Relaxed surfaces of SiC (R3m)

Miller indices refer to the conventional cell with roughly a = 3.1 Å, c = 37.8 Å. A slab's termination, or an adsorbate's site, needn't be the most stable one. Unless it was free, the lattice is the bulk crystal's, which may come from another functional.

A (11-20) slab (35 C and 35 Si atoms), relaxed in r2SCAN:
70
Lattice="5.3317 0 0 1.7772 12.5918 0 0 0 22.9547" pbc="T T F"
C 3.569 6.873 6.842
C 3.556 11.918 6.833
C 5.375 1.824 6.928
C 1.788 4.378 6.859
C 5.304 9.37 6.926
Si 0.203 0.09 7.111
Si 1.612 2.635 7.083
Si 3.37 5.139 7.093
Si 5.147 7.636 7.105
Si 3.735 10.179 7.066
Si 0.885 5.024 8.339
Si 2.679 7.541 8.328
Si 4.445 12.577 8.326
C 2.682 1.869 8.379
Si 4.438 2.498 8.364
C 4.456 4.376 8.378
C 6.247 6.9 8.388
C 2.663 9.426 8.375
Si 6.236 10.051 8.361
C 6.209 11.933 8.386
C 5.32 1.891 9.942
Si 1.766 2.519 9.948
C 1.765 4.408 9.93
Si 3.545 5.036 9.946
C 3.555 6.926 9.928
Si 5.338 7.552 9.948
C 5.354 9.446 9.94
Si 3.576 10.073 9.945
C 3.568 11.963 9.927
Si 1.785 12.589 9.948
C 2.667 1.888 11.477
Si 4.444 2.511 11.477
C 4.444 4.401 11.477
Si 0.893 5.027 11.477
C 6.233 6.914 11.477
Si 2.68 7.546 11.477
C 2.676 9.443 11.477
Si 6.229 10.064 11.477
C 6.221 11.952 11.477
Si 4.442 12.583 11.477
C 5.32 1.891 13.013
Si 1.766 2.519 13.007
C 1.765 4.408 13.025
Si 3.545 5.036 13.008
C 3.555 6.926 13.026
Si 5.338 7.552 13.006
C 5.354 9.446 13.015
Si 3.576 10.073 13.009
C 3.568 11.963 13.028
Si 1.785 12.589 13.006
C 2.682 1.869 14.576
Si 4.438 2.498 14.591
C 4.456 4.376 14.577
Si 0.885 5.024 14.616
C 6.247 6.9 14.566
Si 2.679 7.541 14.627
C 2.663 9.426 14.58
Si 6.236 10.051 14.594
C 6.209 11.933 14.569
Si 4.445 12.577 14.628
Si 0.203 0.09 15.844
Si 5.147 7.636 15.849
Si 1.612 2.635 15.872
Si 3.37 5.139 15.862
Si 3.735 10.179 15.888
C 5.375 1.824 16.027
C 5.304 9.37 16.029
C 1.788 4.378 16.095
C 3.569 6.873 16.113
C 3.556 11.918 16.122

A (10-11) slab (20 C and 20 Si atoms), relaxed in r2SCAN with the first 16 atoms held:
40
Lattice="3.0782 0 0 -1.5391 12.6231 0 0 0 23.9585" pbc="T T F"
C 0 4.647 10.229
Si 0 2.763 10.362
C 1.539 12.243 10.583
Si 1.539 10.36 10.716
C 1.539 7.218 10.938
Si 1.539 5.334 11.071
C 0 9.8 11.647
Si 0 7.91 11.78
C 0 2.265 12.178
Si 0 0.375 12.312
C 1.539 4.834 12.888
Si 1.539 2.951 13.021
C 0 12.431 13.243
Si 0 10.548 13.376
C 0 7.406 13.597
Si 0 5.522 13.73
C 0 1.802 7.03
Si 0 0.094 7.19
Si 1.539 2.592 7.634
C 1.539 4.416 7.716
C 0 11.898 7.809
Si 0 10.075 8.184
Si 0 5.216 8.282
C 0 7.069 8.334
C 1.539 9.567 9.006
Si 1.539 7.665 9.071
C 1.539 2.064 9.541
Si 1.539 0.21 9.672
C 1.539 10.004 14.299
Si 1.539 8.145 14.414
C 1.539 2.413 14.833
Si 1.539 0.519 15.028
Si 0 3.047 15.564
C 0 4.931 15.627
C 0 0.021 15.844
Si 1.539 10.824 16.137
C 1.539 7.525 16.328
Si 1.539 5.667 16.353
C 0 10.117 16.833
Si 0 8.404 16.867

A (01-12) slab (40 C and 40 Si atoms), relaxed in r2SCAN with the first 40 atoms held:
80
Lattice="6.1565 0 0 0 12.7166 0 0 0 23.3112" pbc="T T F"
Si 1.539 4.364 9.5
Si 4.617 4.364 9.5
Si 0 11.971 9.676
Si 3.078 11.971 9.676
C 1.539 6.234 9.764
C 4.617 6.234 9.764
C 0 1.13 9.941
C 3.078 1.13 9.941
Si 1.539 9.352 10.204
Si 4.617 9.352 10.204
C 1.539 11.222 10.468
C 4.617 11.222 10.468
Si 0 6.735 10.732
Si 3.078 6.735 10.732
Si 1.539 1.625 10.908
Si 4.617 1.625 10.908
C 0 8.61 10.996
C 3.078 8.61 10.996
C 1.539 3.495 11.172
C 4.617 3.495 11.172
Si 0 3.991 12.139
Si 3.078 3.991 12.139
Si 1.539 11.599 12.316
Si 4.617 11.599 12.316
C 0 5.861 12.403
C 3.078 5.861 12.403
C 1.539 0.758 12.58
C 4.617 0.758 12.58
Si 0 8.98 12.843
Si 3.078 8.98 12.843
C 0 10.849 13.107
C 3.078 10.849 13.107
Si 1.539 6.362 13.371
Si 4.617 6.362 13.371
Si 0 1.252 13.548
Si 3.078 1.252 13.548
C 1.539 8.237 13.636
C 4.617 8.237 13.636
C 0 3.122 13.812
C 3.078 3.122 13.812
Si 5.818 4.847 6.951
Si 3.488 4.91 7.076
C 3.051 6.613 7.148
C 6.143 6.594 7.23
Si 1.515 12.415 7.254
Si 4.638 12.417 7.258
C 1.541 1.409 7.404
C 4.619 1.413 7.41
Si 6.152 9.602 7.43
C 3.075 11.508 7.678
C 6.154 11.498 7.728
Si 3.071 9.688 7.823
Si 1.541 7.051 8.044
Si 4.591 7.099 8.023
Si 0.006 1.99 8.21
Si 3.077 1.98 8.207
C 1.524 8.947 8.336
C 4.622 8.967 8.348
C 0.015 3.835 8.53
C 3.058 3.829 8.522
Si 1.483 3.581 14.824
Si 4.674 3.581 14.824
Si 0 11.104 14.976
Si 3.078 11.197 15.021
C 0 0.207 15.117
C 1.536 5.416 15.116
C 4.621 5.416 15.116
C 3.078 0.437 15.28
Si 1.549 8.651 15.616
Si 4.608 8.651 15.617
C 1.548 10.489 15.68
C 4.609 10.489 15.679
Si 0 6.163 15.835
Si 3.078 6.15 15.822
Si 1.441 0.77 16.094
Si 4.715 0.769 16.095
C 0 7.844 16.157
C 3.078 7.825 16.171
C 0.701 2.504 16.258
C 5.456 2.502 16.257

A (0001) slab (5 C and 5 Si atoms), relaxed in r2SCAN with the first 4 atoms held:
10
Lattice="3.0782 0 0 -1.5391 2.6658 0 0 0 24.4178" pbc="T T F"
Si 0 1.777 10.004
C 0 1.777 11.898
Si 1.539 0.889 12.523
C 1.539 0.889 14.412
C 0 0 7.054
Si 1.539 0.889 7.42
C 1.539 0.889 9.418
Si 0 0 15.02
C 0 0 16.952
Si 0 1.777 17.473

A (01-15) slab (25 C and 25 Si atoms), relaxed in r2SCAN with the first 20 atoms held:
50
Lattice="3.0782 0 0 1.5391 13.3527 0 0 0 26.5003" pbc="T T F"
C 1.539 6.248 11.052
C 3.078 8.913 11.05
C 1.539 11.591 11.053
Si 1.539 1.495 11.259
C 1.539 3.276 11.888
Si 3.078 11.884 12.099
C 1.539 0.312 12.727
Si 3.078 3.575 12.936
Si 1.539 6.246 12.936
Si 3.078 8.917 12.936
C 3.078 5.361 13.566
C 1.539 8.026 13.564
C 3.078 10.704 13.567
Si 3.078 0.608 13.773
C 3.078 2.389 14.402
Si 1.539 10.997 14.612
C 1.539 12.778 15.241
Si 1.539 2.688 15.45
Si 3.078 5.359 15.45
Si 1.539 8.03 15.45
C 1.539 4.249 7.344
C 1.539 2.924 7.759
Si 3.078 5.091 7.935
Si 1.539 7.865 7.898
Si 3.078 10.659 8.165
C 3.078 6.968 8.408
C 1.539 9.671 8.447
C 3.078 12.318 8.625
Si 3.078 2.495 8.728
Si 1.539 12.767 9.513
C 3.078 4.193 9.566
C 3.078 1.203 10.135
Si 3.078 7.104 10.42
Si 1.539 4.471 10.507
Si 1.539 9.815 10.456
C 1.539 4.475 16.054
C 3.078 7.167 16.07
C 1.539 9.81 16.054
Si 3.078 13.064 16.281
C 1.539 1.449 16.917
Si 3.078 10.149 17.057
C 3.078 11.882 17.71
Si 3.078 1.867 17.893
Si 3.078 7.122 18.041
Si 1.539 4.454 18.069
C 3.078 3.541 18.434
C 1.539 6.263 18.469
C 3.078 8.978 18.625
Si 1.539 12.238 18.814
Si 1.539 9.786 19.272
